Relaxed structures from a DFT study of these cases:
- HfCl4 adsorbed on a full inhibitor layer of 1-hexyne (bound by BuCCH → C6H9* + ½ H2; 5.4 per nm²) on bare W(110)
- the reaction HfCl4 → HfCl3* + Cl* at a full inhibitor layer of 1-hexyne (bound by BuCCH → C6H9* + ½ H2; 5.4 per nm²) on bare W(110)
- HfCl4 adsorbed on a full inhibitor layer of 1-hexyne (bound by BuCCH → C6H9* + ½ H2; 5.4 per nm²), less one molecule per cell, on bare W(110)
- the reaction HfCl4 → HfCl3* + Cl* at a full inhibitor layer of 1-hexyne (bound by BuCCH → C6H9* + ½ H2; 5.4 per nm²), less one molecule per cell, on bare W(110)

They can include metastable forms and reference structures, such as a clean host or a free molecule. Learned potentials proposed many of the starting structures, and made any amorphous part.

A slab (C48Cl4H72HfW84), relaxed in r2SCAN+rVV10 with the first 42 atoms held:
209
Lattice="12.9382 0 0 -5.9863 11.47 0 0 0 32.5" pbc="T T F"
W 3.862 0.273 6
W 11.586 0.819 6
W 6.373 1.365 6
W 1.159 1.912 6
W 8.883 2.458 6
W 3.669 3.004 6
W -1.545 3.55 6
W 6.179 4.096 6
W 0.965 4.643 6
W 8.69 5.189 6
W 3.476 5.735 6
W -1.738 6.281 6
W 5.986 6.827 6
W 0.772 7.374 6
W 8.497 7.92 6
W 3.283 8.466 6
W -1.931 9.012 6
W 5.793 9.558 6
W 0.579 10.104 6
W -4.635 10.651 6
W 3.09 11.197 6
W 0 0 8.235
W 7.724 0.546 8.235
W 2.51 1.092 8.235
W 10.235 1.639 8.235
W 5.021 2.185 8.235
W -0.193 2.731 8.235
W 7.531 3.277 8.235
W 2.317 3.823 8.235
W 10.042 4.37 8.235
W 4.828 4.916 8.235
W -0.386 5.462 8.235
W 7.338 6.008 8.235
W 2.124 6.554 8.235
W -3.09 7.101 8.235
W 4.635 7.647 8.235
W -0.579 8.193 8.235
W 7.145 8.739 8.235
W 1.931 9.285 8.235
W -3.283 9.832 8.235
W 4.441 10.378 8.235
W -0.772 10.924 8.235
W 11.593 0.811 10.439
W 1.143 1.914 10.445
W -1.56 3.554 10.446
W 0.973 4.635 10.449
W 3.468 5.747 10.444
W 5.998 6.812 10.442
W 3.303 8.46 10.435
W 5.786 9.565 10.436
W 0.576 10.099 10.449
W 3.853 0.275 10.463
W 6.369 1.364 10.532
W 8.886 2.454 10.476
W 3.651 2.994 10.497
W 6.17 4.095 10.479
W 8.692 5.189 10.549
W -1.727 6.275 10.478
W 0.784 7.376 10.495
W 8.49 7.927 10.467
W -1.93 9.01 10.539
W -4.626 10.662 10.508
W 3.084 11.183 10.482
W 10.227 1.598 12.635
W -0.184 2.738 12.58
W 2.286 3.886 12.625
W 4.796 4.883 12.649
W 2.158 6.548 12.64
W 4.63 7.649 12.583
W 7.121 8.735 12.639
W 12.901 0 12.689
W 7.721 0.482 12.729
W 2.524 1.105 12.743
W 4.976 2.158 12.743
W 10.093 4.268 12.747
W -0.367 5.472 12.668
W 7.223 5.993 12.729
W 1.937 9.272 12.676
W 4.505 10.393 12.662
W 7.535 3.268 12.808
W -3.101 7.079 12.795
W -0.568 8.117 12.752
W -3.359 9.787 12.765
W -0.77 10.913 12.754
C 0.683 1.339 14.005
C 8.573 1.765 13.99
C 5.723 3.502 14.014
C -2.053 5.579 14
C 8.017 7.31 13.959
C 3.738 9.06 13.955
C 0.225 9.417 14.012
C -2.554 11.072 14.026
C 1.402 2.532 14.153
C 3.052 7.858 14.213
C 4.136 0.77 14.32
C 9.321 2.912 14.305
C 6.397 4.7 14.308
C -1.382 6.771 14.31
C -4.248 8.488 14.309
C 0.962 10.57 14.291
H 2.231 4.277 15.093
C 1.807 3.296 15.39
H 2.995 6.249 15.627
C 2.798 7.327 15.617
H 6.581 9.38 15.643
C 9.708 3.249 15.74
C 6.617 5.187 15.741
C -1.2 7.242 15.748
H -5.291 10.764 15.651
C 1.39 10.942 15.703
H 7.262 0.548 15.84
C 4.407 1.2 15.755
H 4.395 2.288 15.797
H 10.795 3.128 15.804
H -0.176 4.002 15.84
H 6.422 6.263 15.762
H 1.731 7.44 15.834
H -1.411 8.312 15.786
C -4.265 8.879 15.787
H 2.473 10.773 15.751
H 2.615 2.779 15.906
H 9.528 4.311 15.913
H 5.435 0.932 16.006
H 7.682 5.081 15.98
H -0.137 7.148 15.994
H -3.332 9.371 16.062
C 7.489 9.783 16.11
C 0.666 3.54 16.368
H 8.584 7.964 16.383
H 2.421 0.771 16.513
H -3.07 6.467 16.489
H 4.677 7.853 16.543
H 4.719 4.652 16.62
H 9.278 1.367 16.705
H 0.314 2.566 16.732
C 3.604 7.994 16.729
H 3.434 9.075 16.7
H -0.391 10.283 16.727
C 3.467 0.621 16.808
C 9.053 2.43 16.842
H 7.962 2.53 16.784
H 5.961 3.425 16.811
C 5.79 4.507 16.824
C -2.023 6.52 16.805
H 0.918 9.128 16.776
C 0.697 10.198 16.833
H -1.687 5.483 16.901
H -2.384 11.007 16.878
H 1.151 5.464 17.192
H 5.189 10.591 17.446
H 12.336 0.442 17.457
C 1.118 4.423 17.528
C 7.253 9.946 17.605
H 2.149 4.163 17.801
C 6.127 10.933 17.892
H -2.168 8.3 17.99
H 7.017 8.97 18.047
H 3.622 2.351 18.069
H 3.439 6.366 18.118
C -1.923 7.241 18.146
C 3.23 7.441 18.099
H -4.762 10.283 18.086
H 6.924 0.358 18.202
C 3.735 1.265 18.163
C 9.543 2.898 18.208
C 6.142 5.069 18.197
H 6.002 6.157 18.182
H 2.145 7.537 18.237
C 1.133 10.75 18.181
H 10.623 2.722 18.275
H 9.408 3.984 18.275
H 2.221 10.648 18.27
H 4.786 1.101 18.43
H 7.211 4.905 18.38
H -0.812 4.498 18.534
H -0.88 7.226 18.487
C 0.236 4.3 18.759
H 9.064 6.675 18.899
H 5.961 11.067 18.963
H 1.786 0.959 19.066
H 5.032 8.053 19.145
H 0.302 3.3 19.193
H 4.263 4.61 19.185
C -2.83 6.673 19.228
C 2.839 0.756 19.282
H 7.764 2.379 19.333
C 5.335 4.462 19.336
C 3.947 8.126 19.254
H 3.696 9.188 19.299
H -0.635 10.19 19.303
H 9.029 1.151 19.388
C 8.846 2.227 19.382
H 5.506 3.385 19.411
H 0.668 9.008 19.377
C 0.451 10.077 19.361
H -3.041 11.146 19.413
H 0.546 5.033 19.513
H -2.565 5.644 19.479
H -2.769 7.262 20.146
H 3.084 1.231 20.233
H 3.676 7.678 20.212
H 9.194 2.631 20.334
H 5.597 4.91 20.296
H 0.782 10.498 20.313
Cl 0.404 7.09 21.541
Cl 2.472 3.905 21.637
Cl -1.354 3.717 21.85
Hf 0.537 4.935 22.353
Cl 0.653 5.082 24.643

A slab (C48Cl4H72HfW84), relaxed in r2SCAN+rVV10 with the first 42 atoms held:
209
Lattice="12.9382 0 0 -5.9863 11.47 0 0 0 32.5" pbc="T T F"
W 3.862 0.273 6
W 11.586 0.819 6
W 6.373 1.365 6
W 1.159 1.912 6
W 8.883 2.458 6
W 3.669 3.004 6
W -1.545 3.55 6
W 6.179 4.096 6
W 0.965 4.643 6
W 8.69 5.189 6
W 3.476 5.735 6
W -1.738 6.281 6
W 5.986 6.827 6
W 0.772 7.374 6
W 8.497 7.92 6
W 3.283 8.466 6
W -1.931 9.012 6
W 5.793 9.558 6
W 0.579 10.104 6
W -4.635 10.651 6
W 3.09 11.197 6
W 0 0 8.235
W 7.724 0.546 8.235
W 2.51 1.092 8.235
W 10.235 1.639 8.235
W 5.021 2.185 8.235
W -0.193 2.731 8.235
W 7.531 3.277 8.235
W 2.317 3.823 8.235
W 10.042 4.37 8.235
W 4.828 4.916 8.235
W -0.386 5.462 8.235
W 7.338 6.008 8.235
W 2.124 6.554 8.235
W -3.09 7.101 8.235
W 4.635 7.647 8.235
W -0.579 8.193 8.235
W 7.145 8.739 8.235
W 1.931 9.285 8.235
W -3.283 9.832 8.235
W 4.441 10.378 8.235
W -0.772 10.924 8.235
W 11.592 0.812 10.441
W 1.142 1.913 10.446
W -1.561 3.555 10.447
W 0.973 4.635 10.449
W 3.468 5.746 10.443
W 5.999 6.812 10.439
W 3.303 8.46 10.435
W 5.787 9.567 10.436
W 3.855 0.274 10.465
W 6.37 1.363 10.534
W 8.886 2.453 10.477
W 3.651 2.993 10.496
W 6.171 4.093 10.478
W 8.692 5.189 10.546
W -1.727 6.275 10.478
W 0.785 7.375 10.497
W 8.49 7.929 10.467
W -1.93 9.011 10.54
W 0.577 10.098 10.453
W -4.626 10.664 10.508
W 3.084 11.183 10.485
W 10.226 1.599 12.64
W -0.185 2.741 12.581
W 2.285 3.883 12.624
W 4.793 4.883 12.644
W 2.159 6.542 12.641
W 4.634 7.649 12.577
W 7.121 8.738 12.64
W 12.898 0.001 12.689
W 7.722 0.48 12.736
W 2.522 1.11 12.749
W 4.975 2.158 12.744
W 10.087 4.271 12.747
W -0.368 5.472 12.67
W 7.223 5.998 12.718
W 1.939 9.267 12.681
W 4.504 10.391 12.666
W 7.534 3.268 12.806
W -3.101 7.079 12.791
W -0.567 8.118 12.755
W -3.357 9.792 12.763
W -0.768 10.911 12.761
C 0.68 1.342 13.998
C 8.569 1.769 13.996
C 5.719 3.506 14.011
C -2.06 5.583 14
C 8.016 7.311 13.954
C 3.741 9.052 13.956
C 0.228 9.416 14.019
C -2.554 11.076 14.028
C 1.399 2.535 14.165
C 3.068 7.842 14.212
C 4.141 0.772 14.324
C 9.322 2.912 14.312
C 6.406 4.7 14.291
C -1.382 6.77 14.311
C -4.242 8.485 14.302
C 0.975 10.562 14.305
H 2.332 4.158 15.231
C 1.763 3.236 15.454
H -0.182 4.111 15.641
H 3.089 6.2 15.583
C 2.871 7.276 15.611
C 9.69 3.271 15.747
C 6.618 5.215 15.713
H 6.617 9.391 15.698
H -5.239 10.762 15.672
H 2.534 10.763 15.712
C 1.446 10.908 15.713
C 4.445 1.187 15.759
H 4.34 2.27 15.84
H 10.762 3.474 15.76
H 6.151 6.204 15.775
C -1.188 7.23 15.751
H -1.42 8.296 15.807
C -4.231 8.862 15.781
H 7.303 0.507 15.884
H 5.506 1.004 15.942
H 7.686 5.399 15.861
H 1.811 7.357 15.876
H 2.435 2.601 16.029
H 9.218 4.223 16.005
H -0.119 7.158 15.975
H -3.288 9.34 16.045
C 7.546 9.783 16.137
C 0.537 3.593 16.286
H 4.776 7.876 16.429
H 8.617 7.944 16.373
H -3.029 6.425 16.543
H 9.8 1.269 16.552
H 0.058 2.658 16.603
H 2.555 0.687 16.7
H 6.446 3.305 16.709
C 3.714 7.928 16.703
H 1.015 9.049 16.721
H -2.246 10.876 16.75
C 3.627 0.491 16.841
C 9.371 2.241 16.821
H 4.994 4.286 16.777
C 6.089 4.334 16.834
C -1.969 6.475 16.817
H 3.473 8.995 16.758
H -0.263 10.232 16.848
H 8.287 2.094 16.892
H -1.628 5.438 16.874
C 0.826 10.118 16.855
H 1.105 5.479 17.151
C 0.867 4.466 17.495
H 12.474 0.447 17.584
C 7.37 9.938 17.64
H 5.309 10.607 17.565
H 2.958 3.944 17.762
H 3.805 6.214 17.99
C 6.266 10.925 17.991
H 11.004 2.74 18.128
H -0.025 4.559 18.125
C 3.487 7.262 18.054
H -2.169 8.188 18.094
H 7.153 8.958 18.083
H -4.622 10.265 18.083
C 4.075 0.94 18.227
C 9.909 2.7 18.173
H 7.618 4.848 18.24
C 6.523 4.874 18.191
C -1.81 7.154 18.172
H 2.48 10.464 18.178
C 1.39 10.579 18.192
H 7.202 0.185 18.3
H 4.039 2.032 18.281
C 2.024 3.936 18.325
H 6.244 5.933 18.261
H 2.41 7.234 18.264
H 5.129 0.675 18.357
H 9.58 3.73 18.352
H -0.742 7.225 18.411
H 1.846 2.91 18.656
H 5.285 7.997 19.02
H 9.326 6.366 19.086
H 6.137 11.025 19.072
H 9.816 0.794 19.208
H 2.201 4.567 19.203
C 4.209 7.948 19.204
H 2.205 0.632 19.29
C 9.472 1.823 19.337
H 6.197 3.05 19.318
C -2.542 6.442 19.3
H 1.017 8.767 19.32
H 3.854 8.973 19.337
C 3.258 0.345 19.365
H 8.382 1.801 19.418
C 5.936 4.11 19.367
H 4.845 4.178 19.373
H -2.159 5.427 19.438
C 0.808 9.837 19.385
H -0.278 9.956 19.431
H -2.687 10.722 19.351
H 4.054 7.416 20.146
H -2.428 6.972 20.248
H 3.627 0.681 20.336
H 9.865 2.192 20.285
H 6.296 4.5 20.322
H 1.226 10.2 20.327
Cl -0.221 2.602 20.716
Cl 0.767 6.277 21.013
Cl 3.261 3.545 21.91
Hf 1.039 4.151 21.868
Cl 0.283 4.171 24.038

A slab (C48H72W84), relaxed in r2SCAN+rVV10 with the first 42 atoms held:
204
Lattice="12.9382 0 0 -5.9863 11.47 0 0 0 27.5" pbc="T T F"
W 3.862 0.273 6
W 11.586 0.819 6
W 6.373 1.365 6
W 1.159 1.912 6
W 8.883 2.458 6
W 3.669 3.004 6
W -1.545 3.55 6
W 6.179 4.096 6
W 0.965 4.643 6
W 8.69 5.189 6
W 3.476 5.735 6
W -1.738 6.281 6
W 5.986 6.827 6
W 0.772 7.374 6
W 8.497 7.92 6
W 3.283 8.466 6
W -1.931 9.012 6
W 5.793 9.558 6
W 0.579 10.104 6
W -4.635 10.651 6
W 3.09 11.197 6
W 0 0 8.235
W 7.724 0.546 8.235
W 2.51 1.092 8.235
W 10.235 1.639 8.235
W 5.021 2.185 8.235
W -0.193 2.731 8.235
W 7.531 3.277 8.235
W 2.317 3.823 8.235
W 10.042 4.37 8.235
W 4.828 4.916 8.235
W -0.386 5.462 8.235
W 7.338 6.008 8.235
W 2.124 6.554 8.235
W -3.09 7.101 8.235
W 4.635 7.647 8.235
W -0.579 8.193 8.235
W 7.145 8.739 8.235
W 1.931 9.285 8.235
W -3.283 9.832 8.235
W 4.441 10.378 8.235
W -0.772 10.924 8.235
W 11.592 0.813 10.442
W 1.142 1.913 10.446
W -1.561 3.554 10.448
W 0.972 4.634 10.448
W 3.468 5.746 10.442
W 5.998 6.812 10.439
W 3.303 8.46 10.435
W 5.786 9.567 10.437
W 3.855 0.274 10.464
W 6.371 1.362 10.534
W 8.886 2.453 10.477
W 3.651 2.992 10.495
W 6.171 4.093 10.477
W 8.692 5.189 10.547
W -1.728 6.275 10.478
W 0.784 7.375 10.496
W 8.489 7.928 10.466
W -1.93 9.011 10.539
W 0.578 10.098 10.452
W -4.626 10.665 10.508
W 3.084 11.183 10.485
W 10.226 1.6 12.643
W -0.184 2.741 12.584
W 2.284 3.881 12.623
W 4.791 4.881 12.643
W 2.158 6.539 12.639
W 4.632 7.648 12.576
W 7.121 8.738 12.639
W 12.899 0.003 12.69
W 7.722 0.48 12.736
W 2.522 1.11 12.749
W 4.976 2.156 12.742
W 10.085 4.271 12.747
W -0.37 5.472 12.67
W 7.22 5.997 12.719
W 1.939 9.266 12.681
W 4.504 10.39 12.667
W 7.534 3.267 12.806
W -3.102 7.08 12.79
W -0.566 8.118 12.753
W -3.358 9.792 12.762
W -0.766 10.909 12.76
C 0.685 1.345 13.997
C 8.568 1.77 13.998
C 5.718 3.505 14.008
C -2.062 5.585 13.999
C 8.015 7.31 13.953
C 3.741 9.05 13.958
C 0.229 9.416 14.02
C -2.553 11.073 14.026
C 1.404 2.537 14.175
C 3.066 7.841 14.209
C 4.141 0.77 14.321
C 9.318 2.914 14.315
C 6.402 4.7 14.291
C -1.384 6.772 14.309
C -4.245 8.485 14.3
C 0.977 10.561 14.306
H 2.319 4.143 15.288
C 1.737 3.226 15.484
H -0.194 4.132 15.597
H 3.071 6.187 15.565
C 2.86 7.263 15.602
C 9.681 3.281 15.75
C 6.608 5.206 15.717
C -1.193 7.235 15.747
H 6.623 9.432 15.676
H -5.209 10.784 15.7
H 2.539 10.773 15.708
C 1.45 10.913 15.711
C 4.437 1.188 15.756
H 4.308 2.268 15.84
H 10.745 3.52 15.758
H 6.129 6.189 15.787
H -1.392 8.308 15.793
C -4.237 8.861 15.779
H 7.303 0.512 15.879
H 5.501 1.025 15.942
H 7.673 5.402 15.868
H 1.8 7.349 15.865
H 9.178 4.216 16.012
H -0.129 7.131 15.986
H 2.378 2.58 16.082
H -3.287 9.319 16.051
C 7.553 9.795 16.137
C 0.482 3.588 16.267
H 4.767 7.845 16.43
H 8.588 7.943 16.365
H 9.822 1.269 16.525
H -0.031 2.654 16.533
H -3.065 6.476 16.506
H 2.553 0.643 16.686
H 6.448 3.281 16.679
C 3.705 7.902 16.7
H 1.028 9.057 16.73
H -2.221 10.858 16.736
C 3.628 0.47 16.831
C 9.403 2.237 16.823
H 4.992 4.253 16.778
C 6.088 4.306 16.827
C -2.013 6.513 16.805
H 3.471 8.97 16.762
H 8.323 2.087 16.936
H -1.693 5.471 16.885
C 0.839 10.126 16.86
H -0.25 10.239 16.861
H 1.109 5.414 17.206
C 0.75 4.425 17.514
H 12.502 0.433 17.638
C 7.361 9.908 17.642
H 5.315 10.616 17.553
H 2.744 3.759 18.043
H -0.196 4.594 18.036
H 3.772 6.177 17.981
C 3.469 7.23 18.047
H -2.195 8.257 18.04
H 7.119 8.918 18.05
C 6.268 10.903 18.008
H 11.09 2.715 18.061
H -4.632 10.202 18.108
C 4.06 0.923 18.22
C 9.998 2.676 18.158
C 6.528 4.815 18.193
H 7.623 4.795 18.236
C -1.875 7.213 18.151
H 2.501 10.477 18.173
C 1.411 10.594 18.192
H 7.226 0.201 18.295
H 5.128 0.713 18.341
H 3.964 2.011 18.289
H 6.242 5.869 18.294
H 2.392 7.218 18.257
H 9.679 3.704 18.368
H -0.813 7.254 18.424
C 1.746 3.803 18.479
H 1.453 2.782 18.745
H 9.207 6.5 19.011
H 5.278 7.943 19.008
H 9.908 0.744 19.139
H 6.121 10.966 19.088
C 4.202 7.908 19.196
H 2.217 0.51 19.291
C 9.621 1.78 19.329
H 6.221 2.957 19.265
C -2.669 6.552 19.268
H 1.051 8.793 19.345
H 3.861 8.938 19.325
H -2.611 10.652 19.32
C 3.282 0.271 19.353
C 5.955 4.014 19.353
H 4.864 4.076 19.37
H 1.818 4.382 19.402
H -2.321 5.532 19.447
C 0.834 9.863 19.394
H -0.253 9.974 19.436
H 8.542 1.798 19.502
H 4.044 7.382 20.139
H -2.582 7.105 20.205
H 3.643 0.606 20.328
H 10.109 2.099 20.252
H 6.325 4.375 20.314
H 1.247 10.243 20.331

A slab (C48H72W84), relaxed in r2SCAN+rVV10 with the first 42 atoms held:
204
Lattice="12.9382 0 0 -5.9863 11.47 0 0 0 27.5" pbc="T T F"
W 3.862 0.273 6
W 11.586 0.819 6
W 6.373 1.365 6
W 1.159 1.912 6
W 8.883 2.458 6
W 3.669 3.004 6
W -1.545 3.55 6
W 6.179 4.096 6
W 0.965 4.643 6
W 8.69 5.189 6
W 3.476 5.735 6
W -1.738 6.281 6
W 5.986 6.827 6
W 0.772 7.374 6
W 8.497 7.92 6
W 3.283 8.466 6
W -1.931 9.012 6
W 5.793 9.558 6
W 0.579 10.104 6
W -4.635 10.651 6
W 3.09 11.197 6
W 0 0 8.235
W 7.724 0.546 8.235
W 2.51 1.092 8.235
W 10.235 1.639 8.235
W 5.021 2.185 8.235
W -0.193 2.731 8.235
W 7.531 3.277 8.235
W 2.317 3.823 8.235
W 10.042 4.37 8.235
W 4.828 4.916 8.235
W -0.386 5.462 8.235
W 7.338 6.008 8.235
W 2.124 6.554 8.235
W -3.09 7.101 8.235
W 4.635 7.647 8.235
W -0.579 8.193 8.235
W 7.145 8.739 8.235
W 1.931 9.285 8.235
W -3.283 9.832 8.235
W 4.441 10.378 8.235
W -0.772 10.924 8.235
W 11.594 0.812 10.44
W 1.143 1.914 10.446
W -1.56 3.555 10.446
W 0.973 4.635 10.449
W 3.468 5.747 10.444
W 5.998 6.812 10.441
W 3.304 8.46 10.436
W 5.787 9.566 10.437
W 3.853 0.275 10.463
W 6.369 1.364 10.533
W 8.886 2.454 10.476
W 3.65 2.994 10.498
W 6.171 4.094 10.479
W 8.692 5.189 10.548
W -1.727 6.274 10.477
W 0.785 7.375 10.496
W 8.49 7.927 10.467
W -1.93 9.011 10.539
W 0.577 10.099 10.45
W -4.626 10.664 10.508
W 3.084 11.183 10.484
W 10.226 1.597 12.636
W -0.185 2.74 12.581
W 2.286 3.888 12.627
W 4.796 4.883 12.647
W 2.16 6.547 12.64
W 4.633 7.65 12.582
W 7.123 8.736 12.64
W 12.9 0.003 12.691
W 7.721 0.479 12.732
W 2.524 1.107 12.746
W 4.976 2.157 12.743
W 10.09 4.268 12.745
W -0.367 5.471 12.668
W 7.223 5.995 12.726
W 1.938 9.27 12.679
W 4.506 10.392 12.663
W 7.535 3.267 12.807
W -3.099 7.078 12.794
W -0.568 8.116 12.751
W -3.358 9.788 12.762
W -0.771 10.912 12.757
C 0.682 1.344 14.009
C 8.571 1.766 13.992
C 5.722 3.504 14.012
C -2.054 5.577 13.999
C 8.019 7.309 13.959
C 3.74 9.058 13.955
C 0.224 9.415 14.013
C -2.556 11.072 14.026
C 1.399 2.538 14.158
C 3.06 7.853 14.216
C 4.137 0.769 14.322
C 9.323 2.91 14.306
C 6.402 4.7 14.302
C -1.378 6.765 14.309
C -4.243 8.486 14.306
C 0.964 10.566 14.297
H 2.234 4.288 15.082
C 1.818 3.305 15.389
H 3.035 6.24 15.626
C 2.833 7.318 15.623
H 6.601 9.397 15.649
H -5.26 10.772 15.638
C 9.72 3.248 15.737
C 6.619 5.195 15.732
C -1.194 7.228 15.75
C 1.392 10.926 15.713
C 4.414 1.192 15.757
H 4.422 2.28 15.802
H 10.814 3.264 15.76
H 6.323 6.248 15.767
H -1.395 8.3 15.792
C -4.248 8.878 15.783
H 2.474 10.751 15.761
H 7.271 0.531 15.858
H 2.639 2.793 15.887
H -0.145 4.037 15.885
H 7.695 5.194 15.936
H 1.769 7.425 15.863
H 5.436 0.904 16.009
H 9.417 4.274 15.959
H -0.133 7.121 15.999
H -3.309 9.363 16.052
C 7.518 9.796 16.107
C 0.697 3.55 16.391
H 8.593 7.966 16.382
H 2.418 0.792 16.505
H -3.072 6.449 16.46
H 4.732 7.865 16.491
H 9.495 1.282 16.596
H 0.334 2.575 16.741
H 4.809 4.516 16.688
C 3.664 7.987 16.715
H 3.477 9.066 16.701
H -0.393 10.266 16.73
C 3.461 0.632 16.809
C 9.221 2.316 16.831
H 6.131 3.363 16.768
C 5.896 4.431 16.831
C -2.032 6.508 16.797
H 0.909 9.103 16.767
C 0.694 10.174 16.836
H 8.125 2.347 16.885
H -1.695 5.472 16.905
H -2.405 11.016 16.89
H 1.244 5.444 17.246
H 5.239 10.638 17.438
H 12.403 0.476 17.452
C 1.183 4.399 17.565
C 7.295 9.971 17.601
H 2.21 4.104 17.816
C 6.18 10.97 17.888
H 3.665 2.377 18.036
H -2.186 8.294 17.972
H 10.91 2.625 18.11
H 3.577 6.347 18.1
C -1.96 7.233 18.136
C 3.348 7.419 18.093
H 7.055 9 18.052
H -4.714 10.304 18.073
H 6.94 0.316 18.227
C 3.726 1.289 18.158
C 9.82 2.719 18.174
C 6.29 4.966 18.203
H 6.117 6.049 18.226
C 1.13 10.704 18.195
H 9.62 3.784 18.344
H 7.37 4.831 18.333
H 2.267 7.496 18.27
H 2.215 10.581 18.292
H 4.761 1.084 18.456
H -0.929 7.201 18.508
H -0.711 4.58 18.615
C 0.32 4.287 18.814
H 8.994 6.711 18.829
H 1.737 1.047 18.986
H 6.015 11.105 18.959
H 5.178 8.058 19.07
H 9.524 0.847 19.225
H 0.305 3.259 19.186
C -2.911 6.677 19.186
C 4.097 8.115 19.22
C 2.777 0.852 19.263
H 4.472 4.446 19.271
H 3.833 9.175 19.271
H -0.658 10.155 19.29
C 9.309 1.91 19.355
H 5.741 3.228 19.377
C 5.553 4.304 19.358
H -2.679 5.637 19.427
H 0.634 8.961 19.386
C 0.426 10.033 19.364
H 8.227 2.018 19.468
H -3.118 11.251 19.465
H 0.699 4.927 19.615
H -2.861 7.25 20.114
H 2.981 1.383 20.195
H 3.87 7.666 20.189
H 9.775 2.233 20.289
H 5.866 4.717 20.319
H 0.746 10.454 20.32
